Relaxed structures: amorphous Nb60Ta21Ti19 oxide

A learned potential made each cell by melting and quenching, and DFT then relaxed it at 0 K.

A cell of the glass, with its volume free (Nb18O72Ta6Ti6), relaxed in r2SCAN+rVV10:
102
Lattice="11.4644 0 0 0 11.4644 0 0 0 11.4644" pbc="T T T"
O 8.255 6.234 0.116
O 8.226 10.733 0.097
Ta 9.68 0.699 0.205
O 11.202 11.013 0.33
Nb 3.237 3.53 0.402
O 10.8 2.237 0.604
O 6.759 8.342 0.949
O 6.057 5.728 1.114
O 4.611 2.309 1.201
O 2.254 1.905 1.271
O 3.639 4.994 1.343
Nb 8.925 9.252 1.317
O 8.36 1.591 1.451
O 2.358 10.726 1.474
Ta 4.016 0.398 1.686
Nb 6.597 2.729 1.781
Ti 7.973 6.027 1.82
O 10.942 8.794 1.882
Nb 0.539 2.537 2.004
O 1.022 4.302 2.036
Ta 0.616 10.57 2.055
O 9.654 11.028 2.215
O 7.985 4.178 2.318
O 6.132 0.89 2.399
O 4.746 10.208 2.362
O 4.308 7.479 2.483
O 8.796 7.742 2.485
O 9.827 5.614 2.607
Nb 5.746 8.663 2.622
O 7.421 10.006 2.657
O 0.57 0.757 2.934
Nb 4.908 5.62 2.881
Nb 7.964 0.299 2.988
O 5.589 3.842 2.963
Ta 10.691 7.281 3.134
O 10.373 2.906 3.233
O 0.981 6.627 3.209
O 6.653 6.709 3.167
O 3.499 0.871 3.485
O 3.164 5.043 3.718
O 0.81 9.817 3.848
O 7.745 2.281 3.85
Nb 9.209 4.084 3.935
Nb 1.428 4.924 3.999
O 1.334 2.924 4.091
O 6.041 8.633 4.566
Ti 2.361 1.497 4.674
O 8.233 0.039 4.837
O 10.434 7.897 4.837
O 10.655 5.156 4.889
O 5.186 5.839 4.884
O 8.155 5.729 4.98
Nb 6.585 6.987 5.35
Ti 7.858 1.657 5.629
O 3.494 2.453 5.693
Nb 0.843 9.802 5.743
O 1.735 0.122 5.773
O 8.901 3.274 5.809
O 1.682 8.099 5.772
O 1.719 5.327 5.878
Nb 9.615 6.542 6.237
O 6.19 1.753 6.29
O 8.264 7.716 6.455
O 10.705 10.423 6.491
Nb 1.582 6.695 7.102
O 5.81 7.161 7.122
O 9.037 1.255 7.165
Nb 4.599 2.231 7.204
O 11.213 7.044 7.316
O 4.068 0.302 7.555
O 9.211 5.229 7.566
O 1.664 9.837 7.612
Ti 9.229 3.453 7.712
O 5.123 3.87 7.863
O 3.132 7.282 8.031
Nb 2.186 0.065 8.134
O 2.476 2.301 8.128
Ta 10.058 11.449 8.06
O 0.335 0.633 8.402
O 10.898 3.201 8.472
O 1.561 5.178 8.484
O 7.79 3.122 8.717
Nb 4.864 7.737 8.675
O 9.225 9.865 8.654
O 4.586 9.535 8.812
Ta 1.232 3.465 8.95
O 5.338 1.711 9.112
O 6.738 10.851 9.453
Nb 4.966 11.343 9.541
Nb 6.162 3.662 9.613
O 6.872 8.14 9.63
O 6.579 5.408 9.716
O 9.573 0.837 9.831
O 2.809 11.355 9.8
Ti 7.995 9.53 9.943
O 4.295 3.768 10.402
O 4.705 7.018 10.388
O 1.553 3.508 10.774
Ti 6.464 6.779 11.074
O 9.228 8.575 11.129
O 6.723 3.101 11.412
O 4.78 11.426 11.411

A cell of the glass, with its volume free (Nb18O70Ta6Ti5), relaxed in r2SCAN+rVV10:
99
Lattice="11.0743 0 0 0 11.0743 0 0 0 11.0743" pbc="T T T"
O 9.364 6.145 0.139
O 2.301 8.675 0.249
O 2.265 2.588 0.252
O 0.46 0.244 0.435
Ti 5.613 0.61 0.587
O 7.147 1.447 0.655
Nb 1.339 4.17 0.688
O 3.279 4.968 0.718
O 6.564 6.041 0.721
O 8.554 3.688 0.766
O 10.293 8.992 0.762
O 3.313 0.018 0.859
Ti 6.266 7.987 0.97
O 5.161 9.569 1.065
Ti 1.926 1.084 1.183
O 4.324 7.219 1.159
Ti 8.028 5.314 1.476
Nb 3.352 9.261 1.64
O 0.129 3.144 1.771
O 4.943 1.632 2.101
O 1.277 5.574 2.058
Nb 10.748 10.135 2.155
Ta 3.053 6.161 2.322
O 10.035 0.757 2.564
O 8.952 6.59 2.63
O 1.521 10.202 2.572
O 6.614 8.137 2.672
O 2.694 7.916 2.922
O 1.887 1.555 3.01
O 7.324 4.555 3.006
O 6.46 10.58 3.121
Nb 10.824 2.32 3.471
O 9.996 9.073 3.477
O 3.848 5.134 3.607
O 3.954 10.368 3.565
Nb 5.471 1.032 3.718
O 9.325 3.092 4.066
Ta 9.183 7.387 4.242
Nb 2.436 0.187 4.41
O 6.67 2.27 4.446
O 0.763 3.858 4.377
O 5.032 7.391 4.527
Ta 6.089 9.125 4.459
O 3.852 1.615 4.747
O 0.397 0.815 4.815
Nb 7.641 4.162 4.825
O 10.912 6.901 4.859
O 7.739 8.511 5.029
O 2.027 9.419 5.049
O 8.517 5.787 5.175
Ta 4.402 5.847 5.411
O 6.124 11.012 5.447
O 5.943 4.779 5.476
O 2.318 6.321 5.518
O 8.82 0.474 5.553
Nb 1.086 8.06 5.804
Nb 1.359 4.566 5.945
O 3.361 4.138 6.102
Ti 10.426 11.052 6.139
O 5.055 9.074 6.221
O 10.657 9.243 6.169
Nb 7.242 1.279 6.324
O 2.491 0.462 6.355
O 7.989 3.023 6.415
Nb 3.229 2.182 6.709
O 1.414 2.838 6.72
O 5.36 2.069 7.148
O 4.645 6.605 7.187
O 0.119 5.196 7.263
O 1.53 7.862 7.557
O 10.606 0.651 7.809
O 7.575 0.309 7.885
Nb 5.064 8.306 7.884
O 6.923 8.715 8.12
O 3.313 2.434 8.535
O 9.141 6.865 8.74
O 3.607 9.114 8.724
Ta 5.208 2.752 9.012
Nb 10.269 5.399 8.953
O 9.138 4.059 9.194
O 9.562 9.525 9.232
O 7.1 2.565 9.252
O 1.09 10.115 9.303
Nb 7.587 10.053 9.266
O 5.059 4.581 9.401
Ta 1.88 8.442 9.406
O 2.924 6.608 9.623
Nb 10.607 0.199 9.658
O 0.293 7.38 9.854
O 5.436 7.509 9.897
O 10.387 2.064 10.091
O 6.076 10.647 10.07
O 0.581 4.745 10.228
O 8.742 0.376 10.33
Nb 4.432 6.062 10.428
O 4.828 1.818 10.533
Nb 8.506 2.409 10.502
Nb 9.534 7.825 10.466
O 7.728 8.588 10.921

A cell of the glass, with its volume free (Nb17O72Ta7Ti6), relaxed in r2SCAN+rVV10:
102
Lattice="11.7965 0 0 0 11.7965 0 0 0 11.7965" pbc="T T T"
O 2.31 4.306 0.203
Ti 0.614 7.342 0.27
Nb 9.396 6.132 0.409
O 10.348 7.748 0.373
O 1.997 1.146 0.51
Ti 0.605 3.996 0.483
O 8.491 9.902 0.513
Nb 10.346 9.882 0.644
O 5.915 2.823 0.785
O 4.602 0.536 1.054
O 10.869 2.464 1.196
O 9.961 0.089 1.343
O 4.491 5.805 1.275
O 9.733 4.87 1.749
O 8.475 7.112 2.018
O 0.87 7.555 1.983
Ta 3.078 1.089 2.061
O 7.902 2.106 2.313
O 0.518 4.484 2.303
Ta 9.612 1.521 2.548
O 7.116 4.825 2.493
O 10.758 9.523 2.462
Nb 6.276 3.238 2.656
O 2.018 2.505 2.943
O 4.439 2.304 2.995
Ti 4.394 6.336 3.043
O 3.534 7.911 3.131
O 2.659 11.498 3.182
Nb 10.894 4.676 3.414
O 2.673 5.422 3.393
O 6.052 7.141 3.44
Ti 11.68 8.317 3.437
O 10.706 6.695 3.535
Nb 7.765 6.498 3.553
O 4.946 4.533 3.743
O 10.632 2.729 3.772
Nb 3.147 3.724 3.866
O 9.495 0.486 4.095
O 1.442 9.237 4.057
O 8.964 4.924 4.388
O 0.288 0.291 4.535
O 6.887 2.935 4.589
Ta 2.976 8.361 4.909
Ta 1.896 11.184 5.024
O 8.639 7.379 5.053
O 11.483 5.106 5.187
O 11.207 8.297 5.321
Nb 10.7 1.303 5.431
O 4.17 6.815 5.406
O 3.597 10.01 5.355
O 6.777 5.566 5.557
O 2.757 3.632 5.685
Ta 10.259 6.562 5.703
Nb 7.977 3.849 5.766
O 2.62 0.85 6.006
O 9.256 2.579 5.967
O 0.274 2.367 6.307
O 1.881 7.75 6.358
O 1.065 10.295 6.425
Ta 5.29 5.897 6.587
Ti 1.986 2.364 6.774
O 10.192 0.436 6.994
O 9.331 5.199 6.967
Nb 0.388 8.621 7.264
O 4.687 4.293 7.38
O 10.991 7.127 7.425
O 7.245 3.872 7.631
O 5.772 6.922 8.017
O 11.045 9.974 8.169
O 2.154 2.335 8.594
Nb 9.634 1.086 8.728
O 9.446 2.906 8.734
Nb 8.672 4.874 8.787
O 8.294 6.739 8.78
O 8.205 11.649 8.884
O 1.255 8.817 8.962
Nb 5.623 3.772 9.055
O 11.329 0.631 9.499
O 6.105 2.169 9.692
O 1.821 11.405 9.735
O 6.884 4.958 9.819
Nb 0.203 10.252 9.761
Nb 6.76 7.21 9.877
O 6.996 9.128 9.903
O 4.223 4.359 10.155
Nb 2.112 1.366 10.264
O 9.944 10.151 10.401
O 3.894 1.412 10.53
O 9.441 5.072 10.523
Ta 7.981 10.603 10.509
O 5.012 6.868 10.593
O 9.255 1.173 10.826
O 0.465 2.569 10.898
O 2.262 6.922 11.273
O 0.305 9.036 11.343
O 6.744 11.776 11.268
Nb 3.681 5.748 11.416
O 7.722 6.816 11.419
Nb 10.938 1.185 11.547
Ti 5.544 1.356 11.52
O 11.742 11.26 11.726
O 11.64 5.596 11.768

A cell of the glass, with its volume free (Nb18O72Ta6Ti6), relaxed in r2SCAN+rVV10:
102
Lattice="11.3966 0 0 0 11.3966 0 0 0 11.3966" pbc="T T T"
O 4.674 7.493 0.18
Ta 1.225 5.12 0.328
O 11.195 3.751 0.362
O 6.771 5.493 0.437
O 8.223 10.858 1.296
O 9.835 1.861 1.393
O 2.469 6.202 1.363
O 4.142 3.477 1.489
O 2.26 0.205 1.596
Ti 5.968 4.288 1.608
Nb 1.331 9.918 1.929
O 10.881 10.622 1.868
Nb 3.323 1.819 1.961
Ta 4.053 7.375 1.956
O 3.037 8.943 1.981
O 1.607 2.752 2.052
O 0.532 8.044 2.205
O 0.45 5.082 2.266
Nb 11.165 3.024 2.36
O 4.855 0.709 2.482
Nb 9.448 0.163 2.584
O 4.988 5.633 2.601
O 6.627 2.947 2.707
O 7.485 5.307 2.721
O 5.631 8.05 2.764
O 9.612 4.006 3.029
Nb 1.163 6.617 3.143
O 10.951 1.288 3.498
Nb 6.486 6.605 3.749
Nb 7.971 3.646 3.828
O 2.92 6.9 3.805
O 1.365 10.157 3.838
O 3.036 1.677 3.95
O 8.607 1.706 3.995
O 9.16 10.507 4.076
Nb 5.097 0.262 4.301
O 7.79 7.853 4.279
O 0.275 3.286 4.361
O 6.551 10.549 4.466
O 0.178 6.668 4.719
O 2.624 4.347 4.772
O 7.002 4.915 5.021
O 3.762 10.6 5.024
O 5.197 6.773 5.139
Ti 8.036 9.46 5.081
Nb 10.231 2.125 5.215
O 5.529 1.803 5.296
Ta 2.014 2.599 5.266
Ti 1.951 10.331 5.522
Nb 3.69 5.723 5.597
O 9.007 3.48 5.679
O 1.364 0.575 5.946
O 9.687 8.777 5.878
O 9.526 5.935 6.319
Nb 10.721 7.361 6.279
O 1.001 8.803 6.283
O 10.169 0.879 6.613
O 0.477 2.806 6.638
O 4.581 4.468 6.619
O 3.197 2.418 6.664
O 2.64 6.641 6.75
O 7.37 9.463 6.845
Nb 7.884 5.043 6.859
Ta 5.137 2.549 7.077
O 7.089 6.694 7.147
O 6.804 3.358 7.243
O 2.99 9.743 7.377
O 5.212 0.479 7.566
Ti 0.221 1.382 7.727
O 0.234 6.908 7.962
Nb 1.925 8.106 7.97
Nb 7.419 8.342 8.326
Nb 4.476 10.386 8.366
O 9.324 7.925 8.47
O 8.353 4.896 8.651
O 5.456 8.75 8.663
O 1.425 0.529 8.868
O 4.583 2.592 8.946
O 10.76 2.385 9.004
O 3.251 7.561 9.148
O 0.767 8.925 9.208
O 6.85 6.879 9.674
Nb 10.73 7.745 9.8
O 7.639 9.657 9.779
O 4.626 5.221 9.936
Ti 4.912 6.975 9.884
O 3.731 10.843 9.92
O 9.191 0.635 10.382
Ta 8.063 5.387 10.488
Nb 4.28 3.377 10.57
O 0.606 6.478 10.635
Nb 1.921 0.296 10.714
O 2.404 4.15 10.735
Ta 10.105 2.272 10.777
O 9.467 6.502 10.834
O 8.754 3.618 10.857
O 10.105 9.152 10.85
Ti 8.743 10.4 10.979
O 0.443 1.288 11.162
O 3.303 1.683 11.291
O 5.945 3.237 11.318
O 1.391 10.013 11.354

A cell of the glass, with its volume free (Nb18O70Ta6Ti5), relaxed in r2SCAN+rVV10:
99
Lattice="11.1062 0 0 0 11.1062 0 0 0 11.1062" pbc="T T T"
O 9.895 3.601 0.029
O 5.86 0.034 0.228
O 4.902 5.555 0.235
Ti 8.054 6.56 0.432
O 6.539 7.496 0.641
O 8.355 9.578 0.559
O 2.91 6.831 0.714
O 1.853 4.588 0.839
O 3.091 0.487 0.971
O 7.75 2.12 0.957
Ta 2.484 2.237 1.015
O 7.729 4.717 1.161
O 2.109 9.246 1.236
Nb 4.886 7.133 1.482
O 10.58 9.719 1.532
Ta 6.587 0.705 1.795
O 0.509 7.222 1.845
O 8.905 7.281 1.831
O 0.876 2.316 2.076
Ta 1.683 5.875 2.296
Ti 3.43 10.243 2.3
O 4.473 8.725 2.45
O 3.571 2.809 2.513
Ta 8.871 9.107 2.473
Nb 8.031 3.491 2.632
Ti 0.782 8.95 2.635
O 7.794 10.767 2.699
O 4.933 0.313 2.755
O 6.308 2.396 2.849
O 5.726 6.132 2.886
O 9.297 2.121 2.984
O 9.529 4.569 3.198
O 3.195 6.436 3.245
Nb 10.942 3.014 3.472
O 0.95 4.636 3.492
O 2.065 10.245 3.516
O 10.343 9.072 3.825
O 7.746 8.483 3.905
Nb 4.624 2.188 3.977
O 1.231 7.751 4.215
O 7.365 4.149 4.346
Ti 5.728 5.483 4.589
O 3.239 1.136 4.691
O 0.691 1.84 4.671
O 4.801 3.824 4.805
O 9.992 6.511 5.09
Ti 2.997 7.305 5.071
O 5.886 1.091 5.154
Nb 8.948 5.017 5.295
O 3.417 8.995 5.292
O 10.086 3.442 5.41
O 7.244 6.341 5.377
O 4.561 6.452 5.534
Nb 11.06 8.173 5.7
Nb 2.595 10.759 5.712
Nb 7.638 8.271 5.788
O 9.337 8.974 6.098
O 6.37 9.539 6.112
O 0.955 9.683 6.167
Nb 0.408 2.288 6.528
O 1.79 6.905 6.488
Nb 5.952 0.277 6.782
O 10.274 0.795 6.763
O 4.006 10.887 6.844
O 1.808 1.183 6.894
O 1.043 4.221 6.89
O 8.806 5.003 7.155
O 7.713 0.547 7.376
O 5.454 2.067 7.604
O 10.708 7.134 7.561
O 7.822 7.462 7.659
Nb 1.118 5.759 7.95
Nb 9.322 0.642 8.369
O 10.702 2.469 8.419
Nb 9.027 6.422 8.538
O 9.162 9.857 8.726
O 5.743 10.272 8.66
O 4.187 4.626 8.842
Nb 4.697 2.816 9.107
O 10.707 5.282 9.109
O 8.387 2.155 9.266
O 1.782 4.317 9.314
O 2.76 9.783 9.343
O 2.343 6.724 9.366
O 3.9 1.117 9.549
O 8.015 5.238 9.82
Nb 0.188 3.387 9.909
Nb 4.575 10.486 9.968
O 10.157 0.365 10.232
O 6.126 3.12 10.207
O 9.094 7.468 10.213
O 0.429 8.71 10.313
Ta 3.245 5.203 10.522
Nb 2.282 8.445 10.506
Nb 9.835 9.655 10.527
O 1.23 2.068 10.631
Ta 7.986 3.397 10.561
O 3.611 3.262 10.901
O 4.302 8.759 10.95

A cell of the glass, with its volume free (Nb18O72Ta6Ti6), relaxed in r2SCAN+rVV10:
102
Lattice="11.1319 0 0 0 11.1319 0 0 0 11.1319" pbc="T T T"
Nb 8.163 0.835 0.221
O 3.671 3.855 0.307
O 9.86 4.612 0.374
O 10.06 1.888 0.626
O 2.662 6.451 0.655
O 2.454 9.363 0.712
O 7.607 2.507 0.793
O 7.966 6.573 0.788
O 0.346 7.92 0.824
Ti 10.229 6.536 0.922
O 3.313 0.926 0.952
O 0.755 0.088 1.118
Ti 2.177 4.706 1.211
O 1.218 2.963 1.313
Ti 9.082 3.457 1.514
O 8.046 10.777 1.665
O 0.452 5.603 2.051
O 5.204 10.794 2.225
Nb 0.36 1.562 2.31
Ti 1.331 9.069 2.293
O 5.531 5.383 2.438
Nb 7.035 6.327 2.496
O 6.332 8.156 2.476
O 9.595 6.966 2.556
Ti 3.907 0.883 2.713
O 8.059 4.511 2.657
O 10.25 2.918 2.831
O 2.93 4.579 2.793
O 4.696 2.466 2.914
O 10.796 9.491 2.853
Nb 6.755 9.937 2.862
O 2.042 1.517 3.308
O 2.26 10.238 3.281
O 1.637 7.651 3.574
Nb 10.98 6.288 3.827
Nb 4.498 4.112 3.882
O 8.331 9.31 3.852
O 10.746 0.666 4.011
O 9.951 4.992 4.426
O 7.508 6.331 4.353
Nb 10.004 9.557 4.531
O 6.234 3.906 4.623
Ti 8.068 4.106 4.575
O 4.197 6.1 4.558
O 6.303 10.67 4.55
O 3.902 0.348 4.72
O 8.756 2.45 4.843
Ta 2.019 0.183 4.936
O 10.265 7.753 5.011
Ta 2.86 7.142 5.128
O 3.742 8.864 5.146
O 1.375 5.66 5.225
O 3.337 3.556 5.272
O 0.654 9.994 5.505
O 1.158 1.824 5.632
Ta 10.218 1.54 5.729
O 6.573 8.596 5.843
Nb 5.095 10.04 5.894
O 9.207 10.91 5.878
Nb 1.586 3.821 6.094
Nb 7.314 6.954 6.195
O 8.161 4.784 6.328
O 10.709 3.384 6.368
O 2.464 10.832 6.856
O 5.092 0.453 7.029
O 5.854 6.278 7.014
O 3.176 6.97 6.997
O 0.747 8.153 7.26
O 8.811 1.932 7.352
O 10.971 0.571 7.475
O 8.578 7.309 7.532
O 4.889 9 7.58
Ta 0.904 10.059 7.624
O 2.041 3.909 7.727
Nb 9.229 3.857 7.676
O 10.477 5.514 7.71
Nb 8.949 11.026 7.997
Nb 10.476 7.25 8.245
O 9.987 9.442 8.188
O 7.16 10.733 8.176
Nb 4.577 7.277 8.267
Nb 5.415 0.555 8.894
O 8.082 4.715 8.917
O 4.263 5.367 9.004
O 5.292 2.423 9.136
O 10.251 3.162 9.147
O 6.354 7.322 9.409
O 0.827 7.031 9.521
O 1.448 9.865 9.45
O 3.626 7.985 9.72
O 3.892 11.057 9.668
O 9.186 0.419 9.791
O 1.426 1.554 10.029
Ta 7.651 6.208 10.032
O 9.486 6.99 10.043
Ta 4.876 4.06 10.093
O 6.582 0.407 10.495
Nb 0.3 3.028 10.546
O 1.249 4.537 10.501
Nb 2.024 7.776 10.701
O 6.368 4.896 10.806
Nb 2.233 0.05 10.865
